Relaxed structures from a DFT study of the etch step (*Ge)3GeCl + HCl(g) → (*Ge)2GeCl2 + *GeH (HCl breaking the Ge-Ge back bond) on Ge(111), with one Cl on each top Ge atom

They can include metastable forms and reference structures, such as a clean host or a free molecule. Learned potentials proposed many of the starting structures, and made any amorphous part.

A slab (Cl9Ge54H9), relaxed in r2SCAN+rVV10 with the first 27 atoms held:
72
Lattice="11.9997 0 0 -5.9999 10.3921 0 0 0 27.5" pbc="T T F"
H 0 0 6
H 4 0 6
H 8 0 6
H -2 3.464 6
H 2 3.464 6
H 6 3.464 6
H -4 6.928 6
H 0 6.928 6
H 4 6.928 6
Ge 0 0 7.541
Ge 4 0 7.541
Ge 8 0 7.541
Ge -2 3.464 7.541
Ge 2 3.464 7.541
Ge 6 3.464 7.541
Ge -4 6.928 7.541
Ge 0 6.928 7.541
Ge 4 6.928 7.541
Ge 0 2.309 8.357
Ge 4 2.309 8.357
Ge 8 2.309 8.357
Ge -2 5.773 8.357
Ge 2 5.773 8.357
Ge 6 5.773 8.357
Ge -4 9.237 8.357
Ge 0 9.237 8.357
Ge 4 9.237 8.357
Ge 0.003 2.308 10.793
Ge 4.003 2.308 10.794
Ge 8.003 2.308 10.793
Ge -1.997 5.772 10.794
Ge 2.003 5.772 10.794
Ge 6.003 5.772 10.793
Ge -3.997 9.236 10.793
Ge 0.003 9.236 10.794
Ge 4.003 9.236 10.794
Ge 2.004 1.152 11.614
Ge 6.005 1.152 11.614
Ge 10.004 1.152 11.614
Ge 0.005 4.616 11.615
Ge 4.005 4.616 11.614
Ge 8.004 4.616 11.614
Ge -1.996 8.081 11.614
Ge 2.005 8.08 11.614
Ge 6.004 8.08 11.614
Ge 2.005 1.152 14.063
Ge 6.005 1.151 14.062
Ge 10.006 1.152 14.062
Ge 0.006 4.616 14.063
Ge 4.005 4.616 14.062
Ge 8.005 4.616 14.063
Ge -1.994 8.079 14.062
Ge 2.005 8.08 14.063
Ge 6.006 8.08 14.063
Ge -1.993 3.46 14.839
Ge 2.007 3.46 14.84
Ge 6.006 3.46 14.84
Ge -3.993 6.924 14.84
Ge 0.007 6.924 14.841
Ge 4.007 6.925 14.839
Ge -5.993 10.388 14.84
Ge -1.993 10.388 14.839
Ge 2.007 10.389 14.84
Cl -1.987 3.457 16.994
Cl 2.011 3.457 16.995
Cl 6.012 3.457 16.994
Cl -3.987 6.922 16.995
Cl 0.011 6.921 16.995
Cl 4.011 6.921 16.994
Cl -5.989 10.385 16.995
Cl -1.988 10.386 16.994
Cl 2.012 10.385 16.994

A slab (Cl10Ge54H10), relaxed in r2SCAN+rVV10 with the first 27 atoms held:
74
Lattice="11.9997 0 0 -5.9999 10.3921 0 0 0 27.5" pbc="T T F"
H 0 0 6
H 4 0 6
H 8 0 6
H -2 3.464 6
H 2 3.464 6
H 6 3.464 6
H -4 6.928 6
H 0 6.928 6
H 4 6.928 6
Ge 0 0 7.541
Ge 4 0 7.541
Ge 8 0 7.541
Ge -2 3.464 7.541
Ge 2 3.464 7.541
Ge 6 3.464 7.541
Ge -4 6.928 7.541
Ge 0 6.928 7.541
Ge 4 6.928 7.541
Ge 0 2.309 8.357
Ge 4 2.309 8.357
Ge 8 2.309 8.357
Ge -2 5.773 8.357
Ge 2 5.773 8.357
Ge 6 5.773 8.357
Ge -4 9.237 8.357
Ge 0 9.237 8.357
Ge 4 9.237 8.357
Ge 0.002 2.307 10.793
Ge 4.003 2.307 10.794
Ge 8.003 2.308 10.794
Ge -1.998 5.772 10.794
Ge 2.003 5.772 10.793
Ge 6.003 5.772 10.793
Ge -3.997 9.236 10.793
Ge 0.002 9.236 10.794
Ge 4.003 9.236 10.793
Ge 2.004 1.152 11.615
Ge 6.005 1.153 11.616
Ge 10.004 1.152 11.616
Ge 0.004 4.616 11.613
Ge 4.005 4.616 11.612
Ge 8.004 4.616 11.616
Ge -1.996 8.081 11.615
Ge 2.004 8.08 11.613
Ge 6.004 8.08 11.615
Ge 2.005 1.149 14.063
Ge 6.006 1.151 14.064
Ge 10.006 1.151 14.064
Ge 0.004 4.615 14.06
Ge 4.007 4.614 14.06
Ge 8.005 4.615 14.064
Ge -1.996 8.08 14.063
Ge 2.005 8.081 14.06
Ge 6.008 8.081 14.063
Ge -1.993 3.46 14.843
Ge 2.007 3.46 14.834
Ge 6.007 3.459 14.843
Ge -3.993 6.923 14.844
Ge 0.007 6.924 14.834
Ge 4.007 6.924 14.833
Ge -5.993 10.388 14.844
Ge -1.992 10.388 14.842
Ge 2.007 10.388 14.843
Cl -1.981 3.462 16.996
Cl 2.011 3.454 16.994
Cl 6.004 3.462 16.996
Cl -3.989 6.923 16.996
Cl 0.006 6.924 16.994
Cl 4.008 6.92 16.991
Cl -5.989 10.385 16.997
Cl -1.989 10.387 16.995
Cl 2.011 10.377 16.996
H 1.963 5.737 18.638
Cl 2.023 5.78 19.918

A slab (Cl10Ge54H10), relaxed in r2SCAN+rVV10 with the first 27 atoms held:
74
Lattice="11.9997 0 0 -5.9999 10.3921 0 0 0 27.5" pbc="T T F"
H 0 0 6
H 4 0 6
H 8 0 6
H -2 3.464 6
H 2 3.464 6
H 6 3.464 6
H -4 6.928 6
H 0 6.928 6
H 4 6.928 6
Ge 0 0 7.541
Ge 4 0 7.541
Ge 8 0 7.541
Ge -2 3.464 7.541
Ge 2 3.464 7.541
Ge 6 3.464 7.541
Ge -4 6.928 7.541
Ge 0 6.928 7.541
Ge 4 6.928 7.541
Ge 0 2.309 8.357
Ge 4 2.309 8.357
Ge 8 2.309 8.357
Ge -2 5.773 8.357
Ge 2 5.773 8.357
Ge 6 5.773 8.357
Ge -4 9.237 8.357
Ge 0 9.237 8.357
Ge 4 9.237 8.357
Ge 0.003 2.307 10.794
Ge 4.002 2.307 10.794
Ge 8.003 2.308 10.794
Ge -1.997 5.772 10.794
Ge 2.003 5.771 10.793
Ge 6.003 5.772 10.793
Ge -3.997 9.236 10.794
Ge 0.002 9.236 10.794
Ge 4.003 9.236 10.793
Ge 2.004 1.152 11.617
Ge 6.004 1.152 11.615
Ge 10.004 1.152 11.614
Ge 0.004 4.616 11.614
Ge 4.005 4.615 11.614
Ge 8.004 4.616 11.615
Ge -1.996 8.08 11.614
Ge 2.005 8.08 11.611
Ge 6.005 8.08 11.614
Ge 2.006 1.151 14.067
Ge 6.004 1.152 14.063
Ge 10.007 1.152 14.063
Ge 0.006 4.613 14.062
Ge 4.006 4.613 14.062
Ge 8.006 4.615 14.063
Ge -1.996 8.081 14.063
Ge 2.005 8.08 14.059
Ge 6.008 8.081 14.062
Ge -1.993 3.46 14.842
Ge 2.007 3.46 14.843
Ge 6.008 3.46 14.842
Ge -3.993 6.923 14.842
Ge 0.007 6.923 14.834
Ge 4.007 6.924 14.831
Ge -5.993 10.388 14.844
Ge -1.992 10.388 14.845
Ge 2.007 10.389 14.836
Cl -1.988 3.457 16.995
Cl 2.012 3.467 16.996
Cl 6.012 3.457 16.995
Cl -3.988 6.922 16.995
Cl 0.012 6.922 16.993
Cl 4.021 6.917 16.993
Cl -1.983 10.382 16.997
Cl 2.011 10.379 16.994
Cl 6.004 10.38 16.997
H 2.088 7.984 18.644
Cl 2.021 8.077 19.921
